Relaxed crystal structures

Bi2Te (P-3m1), relaxed in rev-vdW-DF2:
{"group": "P-3m1", "cell": {"a": 4.497, "c": 18.087}, "sites": [["Bi", "2c", 0, 0, 0.3396], ["Bi", "2d", "1/3", "2/3", 0.1099], ["Bi", "2d", "1/3", "2/3", 0.4313], ["Te", "1a", 0, 0, 0], ["Te", "2d", "1/3", "2/3", 0.796]]}

Bi2SbTe3 (P-3m1), relaxed in rev-vdW-DF2:
{"group": "P-3m1", "cell": {"a": 4.412, "c": 24.281}, "sites": [["Bi", "2c", 0, 0, 0.127], ["Bi", "2d", "1/3", "2/3", 0.2954], ["Sb", "2d", "1/3", "2/3", 0.5312], ["Te", "2c", 0, 0, 0.3675], ["Te", "2d", "1/3", "2/3", 0.0554], ["Te", "2d", "1/3", "2/3", 0.7886]]}

BiSbTe3 (R-3m), relaxed in rev-vdW-DF2:
{"group": "R-3m", "cell": {"a": 4.371, "c": 61.276}, "sites": [["Te", "3a", 0, 0, 0], ["Te", "3b", 0, 0, 0.5], ["Bi", "6c", 0, 0, 0.2996], ["Te", "6c", 0, 0, 0.3958], ["Sb", "6c", 0, 0, 0.1987], ["Te", "6c", 0, 0, 0.107]]}

Bi3SbTe2 (C2/c), relaxed in rev-vdW-DF2:
{"group": "C2/c", "cell": {"a": 8.241, "b": 14.077, "c": 7.343, "beta": 111.5}, "sites": [["Bi", "4c", 0.25, 0.25, 0], ["Bi", "8f", 0.2395, 0.0797, 0.499], ["Sb", "4e", 0, 0.9166, 0.25], ["Te", "4e", 0, 0.2476, 0.25], ["Te", "4e", 0, 0.5845, 0.25]]}

Sb3Te (Cmcm), relaxed in rev-vdW-DF2:
{"group": "Cmcm", "cell": {"a": 8.983, "b": 9.021, "c": 6.182}, "sites": [["Sb", "4c", 0, 0.0173, 0.25], ["Sb", "8g", 0.2397, 0.2394, 0.25], ["Te", "4c", 0, 0.4984, 0.25]]}
